Orthorhombic GeAl2O4 from first principles

GeAl2O4 was derived from GeGa2O4 (Ama2; itself a constructed crystal) by replacing Ga by Al.

How was it computed?
The geometry is from r2SCAN (our DFT code, 500 eV cutoff) under symmetry constraints. Single-point runs followed with the hybrid HSE06 (VASP). Values from PBEsol (our DFT code) follow a separate relaxation.

Computing times, on virtual CPUs of a shared Intel Xeon server
Method | k-points | One run
r2SCAN (our DFT code) | 3×6×6 | 2.1 min on 1 CPU
PBEsol (our DFT code) | 3×6×6 | 98 s on 1 CPU
r2SCAN+rVV10 (our DFT code) | 3×6×6 | 1.9 min on 1 CPU
RS-DDH (our DFT code) | 2×3×3 | 2.6 min on 1 CPU
HSE06 (VASP) | 2×3×3 | not given
HSE06+BSE (VASP) | 3×6×6 | not given
One run is the wall time to compute the 14-atom cell from scratch, at fixed geometry with those k-points, plus any analysis of its bands, orbitals and charges, which differs between methods. One run of RS-DDH (our DFT code) leaves out the run for its permittivity. The time of a method with +BSE in its name includes its semilocal bands and screening, but not the run whose gap it borrows.

What does the calculation predict?
Property | r2SCAN | HSE06 | PBEsol
Band gap (eV) | 4.59 | 5.32 | 4.12
Formation energy (eV/atom) | −2.622 | n/a | −2.446
Volume per atom (Å³) | 13.75 | n/a | 13.71
Mean static permittivity | 7.5 | n/a | 8.5
Bulk modulus (GPa) | n/a | n/a | 51
Harmonic-mean electron mass (m_e) | 0.971 | n/a | n/a

In r2SCAN the valence edge is mainly O p and Ge s. Excitons were added by the Bethe-Salpeter equation (HSE06+BSE, in VASP), on PBEsol bands moved rigidly to the gap of HSE06. In tests, such excitons' binding energies lay up to 35% above those of published calculations. The ions are held still. In a polar crystal their screening weakens the real binding, at times severalfold if it is well under 1 eV. The equation's k-mesh and limited bands can put its refractive index 5% off, or 10% near the absorption edge. HSE06's gap is often 1 to 3 eV too narrow in a wide-gap crystal, and about 1 eV in a thin film, which puts the excitons too low by as much, and an index up to 15% too high. In HSE06+BSE, the lowest direct exciton's binding energy is 0.86 eV, the lowest bright exciton's energy is 4.56 eV and the mean refractive index at 589 nm is 1.95. The binding energy counts from the smallest direct gap, and that exciton is bright.

What is known of its stability?
At 0 K, r2SCAN finds no imaginary vibration at the zone centre.

Where are the atoms?
The crystal is orthorhombic (Ama2). Its primitive cell in fractional coordinates:
a, b, c = 8.102, 5.391, 5.391 Å; α, β, γ = 125.18°, 90°, 90°
O 0 0.9234 0.9234
O 0.5 0.9234 0.9234
O 0.25 0.6442 0.0206
O 0.75 0.0206 0.6442
O 0.0763 0.1393 0.5476
O 0.9237 0.5476 0.1393
O 0.4237 0.1393 0.5476
O 0.5763 0.5476 0.1393
Al 0.0522 0.8269 0.1622
Al 0.9478 0.1622 0.8269
Al 0.4478 0.8269 0.1622
Al 0.5522 0.1622 0.8269
Ge 0.25 0.4207 0.5857
Ge 0.75 0.5857 0.4207